Relaxed crystal structures

KCoVO4·H2O (Pmn21), relaxed in r2SCAN+U:
{"group": "Pmn2_1", "cell": {"a": 5.818, "b": 8.382, "c": 4.793}, "sites": [["K", "2a", 0, 0.5569, 0.85], ["Co", "2a", 0, 0.9891, -0.0157], ["V", "2a", 0, 0.2166, 0.4138], ["O", "2a", 0, 0.1952, 0.7647], ["O", "2a", 0, 0.4126, 0.3466], ["O", "4b", 0.2404, 0.1217, 0.2691], ["O", "2a", 0, 0.7999, 0.289], ["H", "4b", 0.1323, 0.8157, 0.4123]]}

KCoVO4 (Cc), relaxed in r2SCAN+U:
{"group": "Cc", "cell": {"a": 5.452, "b": 9.229, "c": 9.077, "beta": 89.87}, "sites": [["K", "4a", 0.05, 0.0025, 0.25], ["Co", "4a", 0.0471, 0.3402, 0.0679], ["V", "4a", 0.0464, 0.3303, 0.4561], ["O", "4a", 0.13, 0.3437, 0.275], ["O", "4a", 0.8836, 0.5183, 0.0071], ["O", "4a", 0.8089, 0.1849, 0.0583], ["O", "4a", 0.3651, 0.3203, 0.9751]]}

K2CoVO4(OH) (Cc), relaxed in r2SCAN+U:
{"group": "Cc", "cell": {"a": 10.084, "b": 9.864, "c": 6.203, "beta": 92.45}, "sites": [["K", "4a", 0.141, 0.6405, 0.302], ["K", "4a", 0.3912, 0.861, 0.2763], ["Co", "4a", 0.029, -0.0037, 0.0147], ["V", "4a", 0.2266, 0.2102, 0.2816], ["O", "4a", 0.1708, 0.1308, 0.0456], ["O", "4a", 0.1352, 0.1692, 0.5019], ["O", "4a", 0.386, 0.1617, 0.3341], ["O", "4a", 0.204, 0.3796, 0.2383], ["O", "4a", 0.9156, 1.039, 0.2557], ["H", "4a", 0.8408, 0.974, 0.249]]}

K2CoVO4(OH) (Ama2), relaxed in r2SCAN+U:
{"group": "Ama2", "cell": {"a": 6.119, "b": 16.803, "c": 6.502}, "sites": [["K", "4b", 0.25, 0.1086, 0], ["K", "4b", 0.25, 0.2196, 0.4273], ["Co", "4a", 0, 0, 0.5297], ["V", "4b", 0.25, 0.3622, 0.7647], ["O", "4b", 0.25, 0.2637, 0.8213], ["O", "4b", 0.25, 0.3722, 0.5053], ["O", "4b", 0.25, 0.4981, 0.2191], ["O", "8c", 0.0116, 0.4052, 0.8593], ["H", "4b", 0.25, 0.4514, 0.3098]]}

K2CoVO4(OH) (P21), relaxed in r2SCAN+U:
{"group": "P2_1", "cell": {"a": 5.545, "b": 6.041, "c": 9.575, "beta": 98.25}, "sites": [["K", "2a", 0.2636, 0.4916, 0.2245], ["K", "2a", 0.8018, 0.552, 0.4836], ["Co", "2a", 0.0411, -0.037, 0.1193], ["V", "2a", 0.6405, 0.0389, 0.3098], ["O", "2a", 0.8122, 0.8406, 0.2384], ["O", "2a", 0.3288, 1.0084, 0.2549], ["O", "2a", 0.7262, 0.2943, 0.2633], ["O", "2a", 0.694, 1.015, 0.4882], ["O", "2a", 0.9085, 0.235, 0.0211], ["H", "2a", 0.8087, 0.2876, 0.0912]]}
